Relaxed structures: SrMnF6

In SrMnF6, one F atom in 24 was replaced by O, S or Cl. All runs used one cell of 32 atoms, in which the atoms and the lattice relaxed.

SrMnF6 (R-3m), spin-polarized, relaxed in r2SCAN:
{"group": "R-3m", "cell": {"a": 7.113, "c": 6.769}, "sites": [["F", "18h", 0.0999, 0.5499, 0.3277], ["Mn", "3b", 0, 0, 0.5], ["Sr", "3a", 0, 0, 0]]}

SrMnF6 (R-3m), spin-polarized, relaxed in HISS:
{"group": "R-3m", "cell": {"a": 7.13, "c": 6.796}, "sites": [["F", "18h", 0.1024, 0.5512, 0.3258], ["Mn", "3b", 0, 0, 0.5], ["Sr", "3a", 0, 0, 0]]}

O substituting for F in SrMnF6 (R-3m), 1 in 24, spin-polarized, relaxed in r2SCAN (doubtful):
32
Lattice="-7.1158 0.012 0.006 3.5683 -6.1564 -0.006 -3.5689 2.0605 9.0486" pbc="T T T"
Sr 3.546 -6.144 0.032
F -3.562 -3.477 0.035
F -2.317 -1.321 0.035
F -4.808 -1.321 0.059
Mn -3.551 -2.046 1.135
Sr 0.059 -4.13 2.242
F -4.786 -2.77 2.233
F -2.295 -2.771 2.206
F -3.542 -0.614 2.233
F -2.282 -5.426 2.297
F 2.339 -5.447 2.287
F 0.011 -1.455 2.297
Mn -7.061 -0.02 3.419
O -5.852 -0.718 4.444
F -3.542 -4.71 4.487
F -1.247 -3.377 4.549
Sr -3.494 -2.079 4.514
F -1.24 -0.723 4.487
F -5.883 -3.337 4.577
F -3.599 0.619 4.577
Mn -0.015 -4.087 5.658
F -7.139 -2.634 6.741
F -4.836 1.355 6.741
F -3.577 -3.469 6.818
F -4.825 -1.31 6.835
F -2.332 -1.312 6.818
Sr -7.16 0.038 6.814
F -9.459 1.365 6.762
Mn -3.579 -2.03 7.912
F -4.816 -2.755 9.005
F -2.325 -2.754 8.995
F -3.57 -0.596 9.005

O substituting for F in SrMnF6 (R-3m), 1 in 24, spin-polarized, relaxed in PBEsol:
32
Lattice="-7.1139 0.0005 0.0147 3.5574 -6.1605 -0.0147 -3.5757 2.0644 8.99" pbc="T T T"
Sr 3.52 -6.139 0.043
F -3.571 -3.482 0.026
F -2.327 -1.326 0.026
F -4.814 -1.328 0.06
Mn -3.553 -2.055 1.13
Sr 0.092 -4.16 2.229
F -4.787 -2.78 2.233
F -2.298 -2.78 2.196
F -3.542 -0.625 2.233
F 2.347 -5.462 2.272
F -2.296 -5.439 2.27
F 0.006 -1.453 2.27
Mn -7.01 -0.06 3.437
O -5.872 -0.716 4.385
F -3.561 -4.724 4.452
F -5.896 -3.356 4.545
F -1.263 -3.377 4.51
Sr -3.502 -2.085 4.483
F -1.246 -0.714 4.452
F -3.598 0.624 4.545
Mn -0.033 -4.088 5.618
F -7.153 -2.645 6.709
F -9.464 1.357 6.742
F -4.842 1.358 6.709
F -3.595 -3.468 6.757
F -4.844 -1.31 6.773
F -2.351 -1.312 6.757
Sr -7.182 0.04 6.773
Mn -3.599 -2.029 7.855
F -2.342 -2.754 8.938
F -4.83 -2.756 8.951
F -3.584 -0.599 8.951

O substituting for F in SrMnF6 (R-3m), 1 in 24, spin-polarized, relaxed in r2SCAN+rVV10 (doubtful):
32
Lattice="-7.0668 0.0103 0.0063 3.5424 -6.1149 -0.0063 -3.5443 2.0463 9.0011" pbc="T T T"
Sr 3.52 -6.102 0.03
F -3.538 -3.462 0.029
F -2.295 -1.31 0.029
F -4.782 -1.309 0.055
Mn -3.527 -2.033 1.129
Sr 0.051 -4.099 2.231
F -4.76 -2.756 2.226
F -2.272 -2.758 2.198
F -3.517 -0.604 2.226
F -2.262 -5.386 2.279
F 2.314 -5.406 2.274
F 0.009 -1.453 2.279
Mn -7.012 -0.021 3.402
O -5.804 -0.719 4.423
F -3.519 -4.672 4.468
F -1.242 -3.353 4.517
Sr -3.475 -2.063 4.491
F -1.238 -0.721 4.468
F -5.834 -3.312 4.55
F -3.573 0.604 4.55
Mn -0.015 -4.061 5.628
F -7.091 -2.61 6.71
F -9.387 1.35 6.734
F -4.809 1.341 6.71
F -3.553 -3.454 6.777
F -4.8 -1.298 6.795
F -2.31 -1.3 6.777
Sr -7.108 0.034 6.777
Mn -3.555 -2.017 7.871
F -4.79 -2.741 8.963
F -2.302 -2.741 8.951
F -3.546 -0.586 8.963

S substituting for F in SrMnF6 (R-3m), 1 in 24, spin-polarized, relaxed in r2SCAN (doubtful: the run may have ended in a false, metastable or unconverged electronic or spin state):
32
Lattice="-7.3429 0.1537 -0.0959 3.8045 -6.2823 0.0959 -3.5979 2.0773 9.1053" pbc="T T T"
F -3.623 -3.424 0.043
F -4.892 -1.261 0.04
F -2.385 -1.279 0.043
Sr 3.694 -6.219 0.097
Mn -3.649 -1.979 1.145
F -2.319 -5.377 2.245
F -4.919 -2.697 2.195
F -2.406 -2.696 2.249
F -0.041 -1.432 2.245
F -3.663 -0.52 2.195
F 2.464 -5.508 2.268
Sr 0.215 -4.21 2.281
Mn -7.391 0.182 3.22
F -3.549 -4.66 4.425
F -1.277 -0.725 4.425
F -0.994 -3.512 4.605
Sr -3.244 -2.213 4.593
S -5.85 -0.708 4.551
F -5.844 -3.376 4.662
F -3.536 0.621 4.662
Mn 0.199 -4.201 5.808
F -7.212 -2.573 6.758
F -4.916 1.404 6.758
F -9.755 1.546 6.793
F -3.477 -3.523 6.908
F -4.727 -1.357 6.921
F -2.226 -1.356 6.908
Sr -7.432 0.205 6.932
Mn -3.51 -2.059 8.004
F -4.765 -2.775 9.075
F -2.258 -2.782 9.102
F -3.518 -0.615 9.075

S substituting for F in SrMnF6 (R-3m), 1 in 24, spin-polarized, relaxed in r2SCAN+rVV10 (doubtful: the run may have ended in a false, metastable or unconverged electronic or spin state):
32
Lattice="-7.2615 0.1264 -0.0842 3.7402 -6.2255 0.0842 -3.5648 2.0582 9.0725" pbc="T T T"
F -3.592 -3.421 0.04
F -2.355 -1.278 0.04
Sr 3.649 -6.173 0.085
F -4.86 -1.26 0.06
Mn -3.606 -1.984 1.148
F 2.402 -5.453 2.24
F -2.302 -5.349 2.229
F -4.861 -2.704 2.212
F -2.348 -2.711 2.229
F -0.039 -1.431 2.229
F -3.61 -0.537 2.212
Sr 0.165 -4.161 2.256
Mn -7.312 0.156 3.214
F -3.53 -4.636 4.409
F -1.272 -0.724 4.409
S -5.782 -0.728 4.543
F -1.011 -3.482 4.565
F -5.788 -3.371 4.649
Sr -3.223 -2.205 4.555
F -3.496 0.599 4.649
Mn 0.172 -4.165 5.778
F -7.167 -2.563 6.733
F -4.885 1.389 6.733
F -9.644 1.502 6.793
F -3.492 -3.491 6.859
F -4.754 -1.321 6.941
F -2.244 -1.329 6.859
Sr -7.34 0.172 6.917
Mn -3.505 -2.043 7.969
F -2.237 -2.774 9.038
F -4.738 -2.77 9.057
F -3.491 -0.61 9.057

S substituting for F in SrMnF6 (R-3m), 1 in 24, spin-polarized, relaxed in HSE06 (doubtful: the run may have ended in a false, metastable or unconverged electronic or spin state):
32
Lattice="-7.517 0.2375 -0.1302 3.9642 -6.3912 0.1302 -3.6639 2.1154 9.129" pbc="T T T"
F -4.94 -1.251 -0.022
Sr 3.788 -6.289 0.133
F -3.679 -3.408 0.061
F -2.441 -1.263 0.061
Mn -3.734 -1.947 1.125
F -5.042 -2.647 2.134
F -3.782 -0.464 2.134
F 2.625 -5.618 2.322
F -2.328 -5.412 2.282
F -2.548 -2.631 2.29
F -0.03 -1.432 2.282
Sr 0.399 -4.333 2.359
Mn -7.548 0.255 3.214
F -3.555 -4.695 4.462
F -1.264 -0.728 4.462
S -5.995 -0.641 4.564
F -0.917 -3.573 4.674
F -5.941 -3.36 4.665
Sr -3.251 -2.226 4.653
F -3.614 0.671 4.665
Mn 0.285 -4.267 5.854
F -9.993 1.667 6.748
F -7.288 -2.572 6.774
F -4.643 -1.422 6.828
F -4.969 1.444 6.774
Sr -7.672 0.327 6.885
F -3.425 -3.564 6.975
F -2.179 -1.405 6.975
Mn -3.518 -2.071 8.03
F -4.815 -2.76 9.037
F -3.57 -0.604 9.037
F -2.312 -2.768 9.191

S substituting for F in SrMnF6 (R-3m), 1 in 24, spin-polarized, relaxed in HISS (doubtful: the run may have ended in a false, metastable or unconverged electronic or spin state):
32
Lattice="-7.5135 0.3 -0.1658 4.0165 -6.3568 0.1658 -3.6364 2.0995 9.1508" pbc="T T T"
F -4.966 -1.171 0.039
F 1.203 -4.732 0.146
F -3.714 -3.318 0.052
F -2.481 -1.181 0.052
Sr 3.98 -6.335 0.187
Mn -3.726 -1.887 1.138
F -4.992 -2.593 2.182
F -2.518 -2.584 2.248
F -3.747 -0.437 2.182
F 2.737 -5.618 2.293
F -2.196 -5.358 2.303
F 0.046 -1.476 2.303
Sr 0.513 -4.334 2.502
Mn -7.507 0.296 3.172
F -3.476 -4.612 4.429
F -1.241 -0.74 4.429
Sr -3.202 -2.189 4.64
S -5.989 -0.58 4.579
F -0.82 -3.564 4.742
F -5.852 -3.292 4.703
F -3.572 0.657 4.703
Mn 0.371 -4.252 5.925
F -4.543 -1.415 6.696
F -9.958 1.712 6.735
F -7.201 -2.497 6.792
F -4.935 1.428 6.792
F -3.347 -3.533 7.041
F -2.11 -1.392 7.041
Sr -7.603 0.352 6.974
Mn -3.518 -2.007 8.017
F -4.903 -2.661 8.908
F -3.644 -0.48 8.908

Cl substituting for F in SrMnF6 (R-3m), 1 in 24, spin-polarized, relaxed in r2SCAN:
32
Lattice="-7.353 0.1761 -0.0972 3.829 -6.2799 0.0972 -3.6066 2.0823 9.0673" pbc="T T T"
F -4.883 -1.25 0.017
F -3.618 -3.41 0.058
F -2.38 -1.265 0.058
Mn -3.659 -1.957 1.146
F -2.34 -5.347 2.202
F -4.946 -2.662 2.188
F -0.063 -1.404 2.202
F -3.692 -0.489 2.188
F 2.494 -5.509 2.299
Sr 0.181 -4.174 2.316
F -2.431 -2.665 2.274
Mn -7.421 0.215 3.196
F -3.567 -4.624 4.39
F -1.303 -0.702 4.39
Cl -5.913 -0.655 4.488
F -0.965 -3.512 4.599
F -5.803 -3.388 4.65
Sr -3.305 -2.161 4.602
F -3.491 0.616 4.65
Mn 0.245 -4.211 5.785
F -7.176 -2.558 6.744
F -4.897 1.39 6.744
F -4.672 -1.372 6.819
F -9.745 1.557 6.775
F -3.43 -3.532 6.899
F -2.181 -1.367 6.899
Sr -7.388 0.196 6.888
Mn -3.493 -2.053 7.969
F -4.781 -2.747 9.012
F -3.536 -0.59 9.012
Sr 0.133 -4.146 9.132
F -2.277 -2.755 9.115

Cl substituting for F in SrMnF6 (R-3m), 1 in 24, spin-polarized, relaxed in PBEsol:
32
Lattice="-7.4273 0.2371 -0.1007 3.919 -6.3137 0.1007 -3.6543 2.1098 8.988" pbc="T T T"
F -3.638 -3.38 0.044
F -4.903 -1.22 -0.016
F -2.4 -1.236 0.044
F 1.351 -4.831 0.085
Mn -3.688 -1.922 1.123
F -2.317 -5.325 2.189
F -4.989 -2.619 2.16
F -0.056 -1.407 2.189
F -3.735 -0.447 2.16
F 2.593 -5.548 2.29
Sr 0.298 -4.223 2.329
F -2.481 -2.619 2.27
Mn -7.478 0.266 3.182
F -3.549 -4.604 4.387
F -1.296 -0.701 4.387
F -0.907 -3.527 4.533
Cl -5.974 -0.602 4.463
F -5.822 -3.339 4.597
Sr -3.322 -2.133 4.569
F -3.528 0.635 4.597
Mn 0.286 -4.216 5.735
F -7.217 -2.502 6.682
F -4.653 -1.365 6.711
F -4.95 1.424 6.682
F -9.875 1.651 6.729
F -3.418 -3.517 6.844
F -2.172 -1.358 6.844
Sr -7.524 0.293 6.792
Mn -3.507 -2.026 7.905
F -4.81 -2.711 8.926
F -3.566 -0.555 8.926
Sr 0.142 -4.133 9.06

Cl substituting for F in SrMnF6 (R-3m), 1 in 24, spin-polarized, relaxed in r2SCAN+rVV10:
32
Lattice="-7.2699 0.1401 -0.0864 3.7563 -6.2259 0.0864 -3.569 2.0606 9.0274" pbc="T T T"
F -4.855 -1.254 0.035
F -3.59 -3.413 0.054
F -2.353 -1.27 0.054
Mn -3.621 -1.966 1.148
F -2.335 -5.327 2.185
F -4.894 -2.675 2.2
F -0.068 -1.4 2.185
F -3.644 -0.51 2.2
F 2.418 -5.453 2.275
Sr 0.129 -4.132 2.291
F -2.379 -2.684 2.255
Mn -7.343 0.183 3.19
F -3.555 -4.61 4.376
F -1.298 -0.702 4.376
Cl -5.84 -0.685 4.474
F -1 -3.48 4.569
F -5.76 -3.393 4.622
Sr -3.284 -2.161 4.569
F -3.455 0.599 4.622
Mn 0.212 -4.18 5.749
F -7.124 -2.565 6.719
F -4.854 1.366 6.719
F -3.435 -3.515 6.849
F -4.683 -1.353 6.816
F -2.187 -1.354 6.849
F -9.621 1.497 6.755
Sr -7.298 0.156 6.863
Mn -3.48 -2.048 7.93
F -4.752 -2.75 8.987
F -3.508 -0.596 8.987
Sr 0.112 -4.122 9.081
F -2.251 -2.758 9.052
